Relaxed structures from a DFT study of an N vacancy near the interface of Si2N2O on Si(001)

They can include metastable forms and reference structures, such as a clean host or a free molecule. Learned potentials proposed many of the starting structures, and made any amorphous part.

A reaction's end (H10N49O25Si161, charge +1), relaxed in r2SCAN:
245
Lattice="11.5491 0 0 0 11.5491 0 -0.0578 0.2343 28.0609" pbc="T T T"
O 7.302 7.428 0.057
N 11.302 0.193 0.166
N 3.471 3.281 0.341
Si 9.438 3.875 0.727
Si 6.538 11.449 0.696
Si 1.342 0.293 0.923
Si 5.074 3.66 0.909
Si 5.882 7.613 0.893
Si 9.679 0.076 0.986
Si 1.309 7.786 0.961
Si 10.427 7.788 1
Si 2.056 3.978 1.15
Si 5.798 1.787 2.107
Si 9.587 5.845 2.079
Si 5.963 9.623 2.128
Si 1.869 9.8 2.089
Si 5.56 5.679 2.18
Si 9.493 2.038 2.258
Si 9.728 9.662 2.262
Si 1.646 2.057 2.429
Si 1.897 5.957 2.356
Si 7.618 5.801 3.45
Si 3.887 9.747 3.393
Si 3.79 1.905 3.49
Si 7.599 1.978 3.603
Si 11.447 5.762 3.594
Si 7.775 9.612 3.599
Si 0.056 9.743 3.64
Si 3.802 5.917 3.683
Si 11.329 2.039 3.75
Si 3.814 3.876 4.868
Si 7.652 3.932 4.902
Si 7.665 7.691 4.922
Si 11.511 7.753 4.92
Si 3.85 7.884 4.915
Si 3.815 11.589 4.894
Si 7.679 11.579 4.928
Si 11.485 0.077 5.024
Si 11.455 3.946 5.053
Si 1.908 0.076 6.296
Si 5.739 0.065 6.267
Si 9.558 0.055 6.35
Si 1.911 3.899 6.269
Si 5.724 3.942 6.25
Si 9.523 3.942 6.342
Si 9.587 7.746 6.304
Si 1.907 7.786 6.269
Si 5.751 7.802 6.302
Si 1.909 2.005 7.649
Si 5.746 2.019 7.61
Si 1.927 5.833 7.611
Si 5.721 5.848 7.639
Si 9.566 2.008 7.673
Si 9.574 5.846 7.697
Si 1.885 9.703 7.651
Si 5.747 9.726 7.666
Si 9.563 9.679 7.687
Si 3.834 2.04 8.991
Si 7.641 2.027 9.014
Si 11.52 2.019 8.995
Si 0.002 5.816 8.983
Si 3.81 5.834 9.015
Si 7.636 5.852 9.029
Si 3.815 9.728 9.018
Si 11.52 9.704 9.018
Si 7.645 9.733 9.054
Si 0 7.74 10.323
Si 3.817 7.773 10.333
Si -0.022 0.112 10.355
Si 3.828 0.145 10.358
Si 7.65 0.137 10.399
Si -0.01 3.919 10.396
Si 3.809 3.923 10.414
Si 7.65 3.925 10.41
Si 7.636 7.784 10.363
Si 9.61 7.756 11.637
Si 9.608 0.132 11.711
Si 1.909 0.193 11.715
Si 1.912 7.786 11.697
Si 5.712 7.755 11.71
Si 5.719 0.156 11.762
Si 1.89 3.927 11.812
Si 5.726 3.913 11.788
Si 9.603 3.923 11.751
Si 9.626 9.692 12.94
Si 1.905 9.777 12.95
Si 5.691 9.713 12.982
Si 5.74 5.847 13.114
Si 1.922 5.9 13.115
Si 9.573 5.885 13.053
Si 5.721 2.041 13.242
Si 9.653 2.011 13.155
Si 1.891 2.028 13.253
Si 7.668 9.584 14.193
Si 3.771 9.752 14.337
Si 0.001 9.878 14.274
Si 11.492 6.018 14.383
Si 7.737 1.965 14.508
Si 3.849 5.847 14.515
Si 7.674 5.807 14.46
Si 3.798 2.038 14.695
Si 11.509 2.081 14.663
Si -0.028 8.036 15.637
Si 7.673 11.405 15.591
Si 7.598 7.788 15.71
Si 3.779 7.861 15.717
Si 0.008 4.211 15.839
Si 7.831 3.91 15.879
Si 3.813 11.51 15.901
Si 11.441 11.564 15.928
Si 3.826 4.046 16.089
Si 9.557 8.256 16.88
Si 5.857 10.746 16.891
Si 1.839 7.947 17.046
Si 5.662 8.232 17.042
Si 5.928 3.703 17.221
Si 1.836 11.23 17.235
Si 9.382 11.159 17.166
Si 9.738 4.437 17.299
Si 1.811 4.685 17.303
N 1.847 9.563 17.925
O 9.315 1.037 18.023
N 1.67 6.348 17.976
N 9.12 9.617 18.044
N 6.101 2.246 18.287
H 10.067 3.385 18.285
Si 9.747 6.601 18.417
O 5.353 7.315 18.419
O 1.524 3.617 18.545
N 1.97 0.774 18.618
N 6.395 4.735 18.601
Si 6.181 0.551 18.722
N 8.244 7.172 19.069
Si 5.55 6.001 19.362
Si 8.308 8.868 19.448
Si 8.891 1.5 19.506
Si 1.754 2.309 19.46
Si 6.68 3.317 19.517
Si 1.092 6.62 19.607
N 10.995 7.069 19.606
Si 1.586 9.568 19.616
N 4.864 11.293 19.606
Si 3.322 0.424 19.745
N 7.527 0.519 19.883
N 4.128 5.153 19.86
H 7.953 6.7 19.921
O 6.834 9.439 19.879
N 8.271 3.05 20.004
N 3.368 2.131 20.09
O 0.023 9.707 20.051
N 2.055 8.007 20.164
O 10.191 1.257 20.453
N 2.509 10.67 20.581
Si 4.151 3.526 20.687
Si 10.824 8.406 20.707
Si 5.536 10.063 20.685
O 6.252 6.456 20.842
O 5.741 3.218 20.864
N 1.404 5.511 20.855
N 9.198 8.761 20.943
N 0.849 2.646 20.991
Si 3.124 5.715 21.122
N 4.759 8.624 21.316
Si 3.143 8.03 21.508
Si 7.511 0.34 21.589
Si 10.89 2.149 21.624
Si 8.436 3.269 21.724
Si 1.427 4.066 21.802
O 10.041 3.534 21.879
N 3.157 4.154 21.928
N 6.048 11.116 21.974
Si 5.866 7.479 22.057
H 7.67 4.418 22.171
O -0.046 8.139 22.166
Si 2.417 10.613 22.26
N 8.72 10.956 22.328
N 8.054 1.758 22.507
Si 8.665 9.27 22.48
N 7.118 8.456 22.765
N 2.583 9.002 22.842
O 1.065 11.266 22.831
O 3.61 11.473 22.866
Si 5.146 0.201 23.245
N 10.783 1.391 23.201
H 2.487 6.453 23.313
Si 9.153 0.689 23.403
N 5.104 1.918 23.357
H 5.966 2.449 23.355
N 0.87 4.334 23.505
H 2.034 5.823 23.469
N 5.171 6.338 23.463
H 6.712 8.858 23.612
Si 11.078 8.011 23.727
O 7.863 6.016 23.798
Si 0.793 0.94 23.864
N 2.159 2.025 23.913
N 10.485 6.445 23.934
N 9.725 9.082 23.909
Si 3.833 2.418 24.331
Si 3.815 5.732 24.371
Si 11.287 5.089 24.505
Si 2.251 9.178 24.518
N 3.484 4.117 24.561
Si 6.452 5.954 24.561
Si 1.845 3.519 24.693
Si 9.132 5.88 24.77
N 0.916 8.079 24.793
H 1.879 10.532 24.812
N 5.474 11.262 24.842
N 8.527 11.531 24.89
N 9.833 4.304 25.012
O 6.475 4.461 25.206
H 5.254 10.322 25.151
Si 9.187 9.992 25.276
O 0.565 0.562 25.429
O 3.526 9.1 25.588
N 3.182 6.592 25.663
O 6.357 7.12 25.7
N 4.068 1.915 25.984
N 0.566 5.53 25.988
Si 1.444 6.949 25.992
Si 5.416 0.88 26.095
N 6.83 1.911 26.124
O 8.034 9.155 26.076
O 8.817 6.624 26.181
N 9.79 1.691 26.299
N 1.558 3.157 26.348
O 10.38 10.426 26.301
Si 8.243 0.944 26.357
Si 10.966 0.412 26.54
Si 9.724 3.382 26.452
Si 6.831 3.584 26.577
Si 7.633 7.674 26.561
Si 3.518 7.924 26.723
Si 2.902 2.356 27.167
N 8.322 3.838 27.348
Si 0.742 4.35 27.3
N 1.926 7.779 27.421
O 5.723 4.19 27.543
O 5.442 11.582 27.485
H 9.982 8.137 27.638
N 10.734 3.912 27.718
O 2.368 0.946 27.811
O 4.676 8.067 27.789
N 8.126 0.265 27.996

A reaction's end (H10N49O25Si161, charge +1), relaxed in r2SCAN:
245
Lattice="11.5491 0 0 0 11.5491 0 -0.0578 0.2343 28.0609" pbc="T T T"
O 7.297 7.448 0.052
N 11.299 0.209 0.167
N 3.465 3.303 0.351
Si 9.432 3.891 0.712
Si 6.533 11.46 0.689
Si 1.341 0.311 0.919
Si 5.069 3.679 0.908
Si 5.879 7.631 0.89
Si 9.676 0.089 0.987
Si 1.302 7.797 0.953
Si 10.421 7.8 0.999
Si 2.045 4.003 1.144
Si 5.791 1.798 2.1
Si 9.583 5.855 2.076
Si 5.963 9.636 2.128
Si 1.865 9.811 2.082
Si 5.559 5.694 2.179
Si 9.49 2.054 2.251
Si 9.725 9.672 2.261
Si 1.64 2.076 2.423
Si 1.891 5.975 2.357
Si 7.615 5.808 3.448
Si 3.884 9.755 3.388
Si 3.785 1.913 3.484
Si 7.595 1.985 3.594
Si 11.443 5.769 3.592
Si 7.774 9.622 3.599
Si 0.056 9.751 3.637
Si 11.325 2.047 3.746
Si 3.799 5.925 3.681
Si 3.813 0.047 4.888
Si 3.813 3.882 4.864
Si 7.649 3.936 4.897
Si 7.665 7.697 4.919
Si 11.509 7.76 4.918
Si 3.849 7.891 4.912
Si 7.679 11.588 4.925
Si 11.483 0.084 5.021
Si 11.452 3.952 5.051
Si 5.723 3.944 6.247
Si 1.907 0.079 6.292
Si 5.738 0.068 6.262
Si 9.558 0.059 6.347
Si 1.91 3.901 6.265
Si 9.52 3.944 6.339
Si 9.586 7.75 6.302
Si 1.906 7.788 6.266
Si 5.75 7.805 6.299
Si 1.91 2.006 7.646
Si 5.747 2.02 7.607
Si 1.928 5.835 7.607
Si 5.722 5.849 7.636
Si 1.886 9.705 7.648
Si 9.567 2.009 7.671
Si 9.573 5.847 7.695
Si 5.748 9.729 7.662
Si 9.563 9.682 7.685
Si 3.835 2.037 8.988
Si 7.642 2.022 9.012
Si 11.521 2.016 8.991
Si 0.003 5.814 8.979
Si 3.812 5.832 9.011
Si 7.636 5.851 9.028
Si 3.817 9.726 9.014
Si 11.521 9.702 9.014
Si 7.646 9.731 9.052
Si 0.003 7.737 10.318
Si 3.82 7.77 10.329
Si -0.019 0.108 10.353
Si 3.831 0.141 10.356
Si 7.652 0.132 10.399
Si -0.007 3.915 10.392
Si 3.813 3.919 10.409
Si 7.652 3.92 10.406
Si 7.639 7.781 10.363
Si 9.616 7.748 11.635
Si 9.612 0.123 11.71
Si 1.912 0.186 11.713
Si 9.606 3.913 11.746
Si 1.916 7.78 11.692
Si 5.714 7.75 11.71
Si 5.721 0.148 11.763
Si 1.894 3.919 11.806
Si 5.73 3.904 11.784
Si 9.632 9.682 12.94
Si 1.91 9.769 12.947
Si 9.579 5.873 13.048
Si 5.693 9.706 12.988
Si 5.747 5.838 13.109
Si 1.927 5.89 13.107
Si 5.726 2.033 13.241
Si 9.657 2.002 13.152
Si 1.896 2.021 13.25
Si 7.674 9.574 14.193
Si 3.77 9.743 14.344
Si 0.01 9.86 14.275
Si 11.499 5.995 14.377
Si 7.743 1.957 14.505
Si 3.855 5.833 14.506
Si 7.682 5.799 14.456
Si 3.802 2.027 14.694
Si 11.514 2.068 14.66
Si -0.024 8.008 15.629
Si 7.683 11.396 15.589
Si 3.788 7.841 15.712
Si 7.607 7.777 15.711
Si 0.015 4.191 15.842
Si 7.84 3.903 15.874
Si 3.817 11.502 15.911
Si 11.448 11.55 15.925
Si 3.833 4.035 16.083
Si 9.569 8.239 16.881
Si 5.867 10.736 16.887
Si 1.843 7.896 17.031
Si 5.668 8.219 17.041
Si 5.935 3.703 17.21
Si 9.395 11.149 17.162
Si 1.835 11.2 17.24
Si 9.747 4.425 17.301
Si 1.819 4.638 17.311
N 1.846 9.52 17.904
O 9.334 1.026 18.02
N 1.672 6.307 17.991
N 9.143 9.606 18.039
N 6.108 2.243 18.272
H 10.084 3.372 18.283
Si 9.754 6.588 18.425
O 5.348 7.301 18.415
O 1.557 3.546 18.544
N 6.41 4.731 18.596
Si 6.196 0.549 18.709
N 1.935 0.673 18.693
N 8.257 7.167 19.081
Si 5.564 5.992 19.362
Si 8.338 8.865 19.448
Si 8.907 1.498 19.499
Si 1.753 2.252 19.492
Si 6.702 3.308 19.498
Si 1.089 6.589 19.615
N 11.004 7.061 19.621
Si 1.555 9.528 19.575
N 4.889 11.264 19.594
Si 3.341 0.349 19.752
N 4.148 5.102 19.841
N 7.534 0.529 19.876
H 7.962 6.704 19.935
O 6.875 9.453 19.872
N 8.291 3.052 19.985
O 0.018 9.699 20.038
N 3.38 2.053 20.086
N 2.068 7.975 20.157
O 10.196 1.247 20.456
N 2.578 10.508 20.608
Si 4.175 3.434 20.686
Si 10.828 8.399 20.725
Si 5.604 10.086 20.691
O 5.766 3.176 20.848
O 6.232 6.471 20.834
N 1.398 5.486 20.872
N 9.21 8.768 20.95
N 0.851 2.618 21
Si 3.088 5.551 21.056
N 4.807 8.662 21.3
Si 3.138 8.429 21.401
Si 7.529 0.369 21.589
Si 10.883 2.146 21.631
Si 8.447 3.289 21.707
O 10.052 3.548 21.846
H 3.502 6.825 21.765
Si 1.404 4.025 21.858
N 3.148 4.062 21.892
N 6.062 11.16 21.974
H 7.682 4.447 22.136
Si 5.87 7.467 22.091
O -0.021 8.168 22.173
Si 2.397 10.694 22.301
N 8.735 10.979 22.324
N 8.065 1.784 22.501
Si 8.671 9.292 22.484
N 7.127 8.479 22.754
O 1.043 11.358 22.795
O 3.618 11.59 22.754
N 2.603 9.092 22.872
Si 5.143 0.269 23.228
N 10.77 1.424 23.22
H 2.552 6.247 23.313
Si 9.151 0.71 23.414
N 5.119 1.981 23.369
H 5.991 2.493 23.418
N 5.175 6.392 23.43
N 0.816 4.276 23.496
H 6.753 8.82 23.641
Si 11.084 8.029 23.736
O 7.835 6.03 23.809
Si 0.793 1.006 23.885
N 2.174 2.051 23.934
N 10.475 6.466 23.918
N 9.729 9.104 23.907
Si 3.65 5.844 24.212
Si 3.849 2.498 24.353
N 3.481 4.173 24.544
Si 11.284 5.102 24.478
Si 6.404 5.96 24.557
Si 2.247 9.21 24.552
Si 1.857 3.572 24.693
Si 9.119 5.899 24.761
N 0.912 8.12 24.801
H 1.889 10.585 24.776
N 5.422 11.296 24.818
N 8.511 11.546 24.889
N 9.822 4.327 24.999
H 5.235 10.347 25.116
O 6.459 4.462 25.194
Si 9.176 10.007 25.277
O 0.557 0.576 25.432
O 3.506 9.15 25.627
N 3.196 6.623 25.671
O 6.336 7.12 25.709
N 4.078 1.956 25.998
N 0.577 5.541 25.954
Si 1.472 6.956 25.972
Si 5.404 0.9 26.093
N 6.824 1.923 26.122
O 8.015 9.165 26.058
O 8.815 6.648 26.174
N 9.783 1.71 26.294
N 1.56 3.176 26.348
O 10.363 10.447 26.304
Si 8.237 0.963 26.36
Si 9.717 3.406 26.437
Si 10.957 0.432 26.543
Si 6.819 3.601 26.567
Si 7.617 7.682 26.552
Si 3.513 7.929 26.731
Si 2.899 2.383 27.168
N 8.315 3.853 27.337
Si 0.74 4.374 27.283
N 1.911 7.787 27.423
O 5.725 4.206 27.549
O 5.448 11.58 27.469
H 9.97 8.151 27.64
N 10.729 3.94 27.701
O 2.37 0.968 27.811
O 4.663 8.1 27.807
N 8.124 0.278 27.997

A reaction's end (H10N49O25Si161, charge +1), relaxed in r2SCAN:
245
Lattice="11.5491 0 0 0 11.5491 0 -0.0578 0.2343 28.0609" pbc="T T T"
O 7.302 7.428 0.057
N 11.302 0.193 0.166
N 3.471 3.281 0.341
Si 9.438 3.875 0.727
Si 6.538 11.449 0.696
Si 1.342 0.293 0.923
Si 5.074 3.66 0.909
Si 5.882 7.614 0.893
Si 9.679 0.076 0.986
Si 1.309 7.786 0.961
Si 10.427 7.789 1
Si 2.055 3.978 1.15
Si 5.798 1.787 2.107
Si 9.587 5.845 2.079
Si 5.963 9.623 2.128
Si 1.869 9.8 2.089
Si 5.561 5.679 2.18
Si 9.493 2.038 2.258
Si 9.728 9.662 2.261
Si 1.646 2.057 2.429
Si 1.897 5.957 2.356
Si 7.618 5.801 3.45
Si 3.887 9.748 3.393
Si 3.79 1.905 3.49
Si 7.599 1.978 3.603
Si 11.447 5.762 3.594
Si 7.775 9.612 3.599
Si 0.056 9.743 3.64
Si 3.802 5.917 3.683
Si 11.329 2.039 3.75
Si 3.814 3.876 4.868
Si 7.652 3.932 4.902
Si 7.665 7.691 4.922
Si 11.511 7.753 4.92
Si 3.85 7.884 4.915
Si 3.816 11.589 4.894
Si 7.679 11.579 4.928
Si 11.485 0.077 5.024
Si 11.455 3.946 5.053
Si 1.908 0.076 6.296
Si 5.74 0.065 6.267
Si 9.558 0.055 6.35
Si 1.911 3.899 6.269
Si 5.724 3.942 6.25
Si 9.523 3.942 6.342
Si 9.587 7.746 6.304
Si 1.907 7.786 6.269
Si 5.751 7.802 6.302
Si 1.909 2.005 7.649
Si 5.746 2.019 7.61
Si 1.927 5.833 7.611
Si 5.721 5.848 7.639
Si 9.566 2.008 7.673
Si 9.574 5.846 7.697
Si 1.885 9.703 7.651
Si 5.747 9.726 7.666
Si 9.563 9.679 7.687
Si 3.834 2.04 8.991
Si 7.641 2.027 9.014
Si 11.52 2.019 8.995
Si 0.002 5.816 8.983
Si 3.81 5.834 9.015
Si 7.636 5.853 9.029
Si 3.815 9.728 9.018
Si 11.52 9.704 9.018
Si 7.645 9.733 9.054
Si 0 7.74 10.323
Si 3.817 7.773 10.333
Si -0.022 0.112 10.356
Si 3.828 0.145 10.358
Si 7.65 0.137 10.399
Si -0.01 3.919 10.396
Si 3.809 3.923 10.414
Si 7.65 3.925 10.41
Si 7.636 7.784 10.363
Si 9.61 7.756 11.637
Si 9.608 0.132 11.711
Si 1.909 0.193 11.715
Si 1.912 7.786 11.697
Si 5.712 7.755 11.71
Si 5.719 0.156 11.762
Si 1.89 3.927 11.812
Si 5.726 3.913 11.788
Si 9.603 3.923 11.751
Si 9.626 9.692 12.94
Si 1.905 9.777 12.95
Si 5.691 9.713 12.982
Si 5.74 5.847 13.114
Si 1.922 5.9 13.115
Si 9.573 5.885 13.053
Si 5.721 2.041 13.242
Si 9.653 2.011 13.155
Si 1.891 2.028 13.253
Si 7.668 9.584 14.193
Si 3.771 9.752 14.338
Si 0.001 9.878 14.274
Si 11.492 6.018 14.383
Si 7.737 1.965 14.508
Si 3.849 5.847 14.515
Si 7.674 5.807 14.46
Si 3.798 2.039 14.695
Si 11.508 2.081 14.664
Si -0.028 8.036 15.637
Si 7.673 11.405 15.591
Si 7.598 7.789 15.71
Si 3.779 7.861 15.717
Si 0.008 4.211 15.84
Si 7.831 3.91 15.879
Si 3.813 11.51 15.901
Si 11.44 11.564 15.928
Si 3.826 4.046 16.089
Si 9.557 8.256 16.88
Si 5.856 10.746 16.891
Si 1.839 7.946 17.046
Si 5.662 8.231 17.043
Si 5.928 3.703 17.221
Si 1.836 11.23 17.235
Si 9.382 11.159 17.166
Si 9.738 4.437 17.299
Si 1.811 4.685 17.303
N 1.847 9.563 17.925
O 9.314 1.037 18.023
N 1.67 6.348 17.976
N 9.12 9.617 18.044
N 6.101 2.246 18.288
H 10.067 3.385 18.285
Si 9.747 6.601 18.417
O 5.352 7.315 18.419
O 1.523 3.617 18.545
N 1.97 0.774 18.618
N 6.394 4.735 18.602
Si 6.181 0.551 18.722
N 8.244 7.172 19.069
Si 5.55 6.001 19.363
Si 8.308 8.868 19.448
Si 8.891 1.501 19.506
Si 1.754 2.309 19.46
Si 6.68 3.317 19.517
Si 1.093 6.62 19.607
N 10.995 7.069 19.606
Si 1.586 9.568 19.616
N 4.864 11.293 19.606
Si 3.322 0.424 19.745
N 7.527 0.519 19.883
N 4.128 5.153 19.861
H 7.953 6.7 19.92
O 6.834 9.439 19.879
N 8.271 3.05 20.004
N 3.368 2.131 20.09
O 0.023 9.707 20.051
N 2.056 8.007 20.164
O 10.19 1.257 20.453
N 2.509 10.67 20.581
Si 4.15 3.526 20.687
Si 10.824 8.406 20.707
Si 5.536 10.063 20.685
O 6.252 6.456 20.843
O 5.741 3.218 20.864
N 1.403 5.511 20.856
N 9.198 8.761 20.943
N 0.848 2.646 20.991
Si 3.124 5.715 21.123
N 4.76 8.623 21.316
Si 3.143 8.031 21.508
Si 7.511 0.339 21.589
Si 10.89 2.149 21.624
Si 8.436 3.269 21.724
Si 1.426 4.066 21.803
O 10.04 3.534 21.879
N 3.157 4.153 21.928
N 6.048 11.116 21.974
Si 5.866 7.479 22.058
H 7.669 4.417 22.171
O -0.045 8.139 22.166
Si 2.417 10.613 22.26
N 8.72 10.956 22.328
N 8.053 1.757 22.507
Si 8.665 9.27 22.48
N 7.119 8.456 22.765
N 2.583 9.002 22.842
O 1.065 11.266 22.831
O 3.61 11.473 22.866
Si 5.146 0.201 23.245
N 10.783 1.391 23.201
H 2.491 6.452 23.31
Si 9.153 0.689 23.403
N 5.104 1.918 23.357
H 5.966 2.448 23.356
N 0.869 4.333 23.505
H 2.037 5.823 23.469
N 5.171 6.338 23.463
H 6.712 8.857 23.612
Si 11.078 8.011 23.726
O 7.863 6.016 23.798
Si 0.793 0.94 23.863
N 2.159 2.025 23.912
N 10.485 6.446 23.934
N 9.726 9.082 23.909
Si 3.833 2.418 24.331
Si 3.815 5.732 24.37
Si 11.287 5.089 24.505
Si 2.252 9.178 24.518
N 3.484 4.116 24.561
Si 6.452 5.954 24.561
Si 1.845 3.519 24.692
Si 9.133 5.88 24.77
N 0.917 8.079 24.792
H 1.879 10.532 24.812
N 5.473 11.262 24.842
N 8.526 11.531 24.891
N 9.833 4.304 25.012
O 6.475 4.461 25.206
H 5.253 10.323 25.151
Si 9.187 9.992 25.276
O 0.565 0.562 25.429
O 3.526 9.1 25.588
N 3.182 6.592 25.663
O 6.357 7.12 25.7
N 4.068 1.915 25.984
N 0.565 5.531 25.989
Si 1.445 6.949 25.992
Si 5.416 0.881 26.095
N 6.83 1.912 26.124
O 8.035 9.155 26.076
O 8.817 6.624 26.181
N 9.79 1.691 26.299
N 1.558 3.157 26.347
O 10.38 10.426 26.3
Si 8.243 0.945 26.357
Si 10.966 0.412 26.54
Si 9.724 3.382 26.452
Si 6.831 3.584 26.577
Si 7.633 7.674 26.561
Si 3.518 7.923 26.723
Si 2.901 2.356 27.167
N 8.322 3.837 27.348
Si 0.742 4.35 27.3
N 1.926 7.779 27.421
O 5.723 4.19 27.543
O 5.442 11.583 27.484
H 9.982 8.137 27.638
N 10.734 3.912 27.718
O 2.368 0.946 27.811
O 4.676 8.067 27.789
N 8.126 0.265 27.996

A reaction's end (H10N49O25Si161, charge +1), relaxed in r2SCAN:
245
Lattice="11.5491 0 0 0 11.5491 0 -0.0578 0.2343 28.0609" pbc="T T T"
O 7.293 7.442 0.057
N 11.294 0.204 0.171
N 3.46 3.299 0.355
Si 9.428 3.886 0.716
Si 6.529 11.454 0.693
Si 1.337 0.306 0.923
Si 5.065 3.674 0.913
Si 5.875 7.625 0.896
Si 9.672 0.084 0.991
Si 1.298 7.792 0.958
Si 10.417 7.795 1.004
Si 2.04 3.998 1.149
Si 5.787 1.793 2.104
Si 9.579 5.849 2.08
Si 5.959 9.631 2.133
Si 1.861 9.806 2.087
Si 5.555 5.689 2.183
Si 9.486 2.049 2.255
Si 9.721 9.668 2.266
Si 1.636 2.071 2.428
Si 1.887 5.97 2.362
Si 3.88 9.75 3.393
Si 3.781 1.908 3.488
Si 7.611 5.803 3.452
Si 7.591 1.98 3.599
Si 11.439 5.764 3.596
Si 7.77 9.617 3.603
Si 0.052 9.746 3.641
Si 3.796 5.92 3.685
Si 11.321 2.042 3.751
Si 3.809 0.041 4.893
Si 3.81 3.877 4.868
Si 7.646 3.931 4.902
Si 7.661 7.692 4.924
Si 11.505 7.755 4.922
Si 3.845 7.886 4.917
Si 7.675 11.583 4.93
Si 11.479 0.079 5.025
Si 11.449 3.946 5.056
Si 1.903 0.074 6.296
Si 5.734 0.063 6.267
Si 1.906 3.896 6.27
Si 5.719 3.939 6.252
Si 9.517 3.939 6.344
Si 9.582 7.744 6.307
Si 1.903 7.783 6.27
Si 5.746 7.8 6.304
Si 9.554 0.053 6.351
Si 5.743 2.014 7.612
Si 1.924 5.829 7.612
Si 5.718 5.844 7.641
Si 1.906 2.001 7.651
Si 9.563 2.003 7.676
Si 9.57 5.842 7.699
Si 1.882 9.699 7.652
Si 5.745 9.723 7.667
Si 9.559 9.676 7.689
Si 3.832 2.032 8.992
Si 7.638 2.017 9.017
Si 11.518 2.011 8.996
Si -0.001 5.809 8.983
Si 3.808 5.826 9.015
Si 7.633 5.845 9.033
Si 3.813 9.72 9.019
Si 11.517 9.697 9.019
Si 7.642 9.726 9.057
Si -0.001 7.732 10.323
Si 3.816 7.764 10.334
Si 3.827 0.135 10.361
Si 7.649 0.127 10.404
Si 11.526 0.103 10.358
Si -0.011 3.91 10.396
Si 3.809 3.914 10.414
Si 7.649 3.914 10.411
Si 7.635 7.776 10.367
Si 9.612 7.743 11.639
Si 9.608 0.118 11.715
Si 1.908 0.18 11.718
Si 5.71 7.745 11.715
Si 1.912 7.774 11.697
Si 5.718 0.142 11.767
Si 1.89 3.913 11.811
Si 5.726 3.899 11.789
Si 9.603 3.908 11.751
Si 9.628 9.676 12.945
Si 5.689 9.7 12.992
Si 1.906 9.763 12.952
Si 5.743 5.832 13.114
Si 1.924 5.885 13.112
Si 9.575 5.868 13.053
Si 5.721 2.027 13.246
Si 9.653 1.997 13.156
Si 1.892 2.015 13.255
Si 7.67 9.569 14.198
Si 3.766 9.737 14.348
Si 0.006 9.854 14.28
Si 11.496 5.989 14.382
Si 7.739 1.951 14.51
Si 3.851 5.828 14.511
Si 7.678 5.794 14.461
Si 3.798 2.022 14.699
Si 11.51 2.062 14.665
Si -0.028 8.003 15.634
Si 7.678 11.391 15.594
Si 3.784 7.836 15.717
Si 7.603 7.771 15.716
Si 0.012 4.186 15.847
Si 7.836 3.897 15.879
Si 3.813 11.496 15.916
Si 11.444 11.545 15.929
Si 3.829 4.03 16.088
Si 9.565 8.234 16.886
Si 5.862 10.729 16.892
Si 1.839 7.891 17.036
Si 5.664 8.214 17.045
Si 5.931 3.697 17.215
Si 9.391 11.144 17.167
Si 1.831 11.195 17.245
Si 9.743 4.42 17.305
Si 1.816 4.633 17.316
N 1.842 9.515 17.908
O 9.33 1.021 18.025
N 1.669 6.302 17.996
N 9.139 9.601 18.044
N 6.103 2.237 18.277
H 10.08 3.366 18.287
Si 9.751 6.583 18.429
O 5.344 7.295 18.42
O 1.553 3.541 18.549
N 6.406 4.725 18.601
Si 6.192 0.543 18.713
N 1.931 0.668 18.697
N 8.253 7.161 19.085
Si 5.56 5.987 19.367
Si 8.902 1.492 19.504
Si 1.749 2.247 19.496
Si 6.698 3.302 19.503
Si 8.334 8.86 19.453
Si 1.086 6.584 19.62
N 11.001 7.056 19.626
Si 1.551 9.523 19.58
N 4.885 11.258 19.599
Si 3.338 0.344 19.756
N 4.145 5.097 19.847
N 7.53 0.523 19.881
H 7.96 6.698 19.941
O 6.872 9.448 19.877
N 8.287 3.046 19.99
O 0.014 9.694 20.042
N 3.376 2.047 20.092
N 2.064 7.97 20.162
O 10.192 1.241 20.46
N 2.573 10.503 20.612
Si 4.171 3.429 20.692
Si 10.824 8.394 20.729
Si 5.6 10.081 20.696
O 6.229 6.466 20.839
O 5.762 3.17 20.853
N 1.394 5.481 20.877
N 0.846 2.612 21.004
N 9.207 8.762 20.954
Si 3.084 5.545 21.061
N 4.803 8.656 21.305
Si 3.134 8.422 21.407
Si 7.525 0.363 21.594
Si 10.879 2.14 21.636
Si 8.443 3.283 21.712
H 3.498 6.821 21.769
O 10.048 3.542 21.851
Si 1.399 4.02 21.863
N 3.143 4.056 21.897
N 6.059 11.154 21.979
H 7.678 4.441 22.141
Si 5.866 7.462 22.095
O -0.025 8.163 22.177
Si 2.393 10.69 22.305
N 8.731 10.974 22.328
N 8.06 1.778 22.505
Si 8.667 9.286 22.489
N 7.123 8.474 22.758
O 1.039 11.352 22.8
O 3.614 11.587 22.755
N 2.599 9.088 22.877
Si 5.139 0.265 23.232
N 10.765 1.418 23.225
H 2.547 6.24 23.317
Si 9.147 0.705 23.419
N 5.115 1.977 23.373
H 5.987 2.489 23.423
N 5.171 6.387 23.435
N 0.812 4.271 23.501
H 6.747 8.818 23.643
Si 11.08 8.024 23.741
O 7.831 6.026 23.814
Si 0.789 1 23.89
N 2.17 2.046 23.938
N 10.471 6.461 23.923
N 9.725 9.099 23.912
Si 3.646 5.839 24.217
Si 3.845 2.494 24.358
N 3.476 4.169 24.548
Si 11.28 5.098 24.483
Si 6.4 5.955 24.563
Si 2.243 9.206 24.557
Si 1.853 3.566 24.697
Si 9.115 5.895 24.766
N 0.908 8.117 24.806
H 1.887 10.582 24.781
N 5.415 11.292 24.822
N 8.507 11.541 24.894
N 9.818 4.323 25.003
H 5.224 10.344 25.121
O 6.454 4.457 25.199
Si 9.172 10.002 25.282
O 0.553 0.571 25.437
O 3.502 9.145 25.632
N 3.192 6.618 25.675
O 6.332 7.115 25.714
N 4.074 1.952 26.003
N 0.572 5.537 25.959
Si 1.467 6.952 25.977
Si 5.399 0.895 26.097
N 6.82 1.918 26.126
O 8.011 9.16 26.064
O 8.811 6.643 26.179
N 9.779 1.705 26.298
O 10.36 10.443 26.309
Si 8.233 0.958 26.364
N 1.556 3.172 26.352
Si 9.713 3.401 26.441
Si 10.952 0.427 26.547
Si 6.815 3.596 26.572
Si 7.613 7.677 26.557
Si 3.509 7.924 26.736
Si 2.894 2.379 27.173
N 8.311 3.848 27.342
Si 0.735 4.37 27.287
N 1.907 7.782 27.427
O 5.443 11.576 27.473
O 5.721 4.201 27.554
H 9.967 8.146 27.644
N 10.725 3.935 27.706
O 2.365 0.963 27.815
O 4.659 8.095 27.813
N 8.12 0.274 28.001
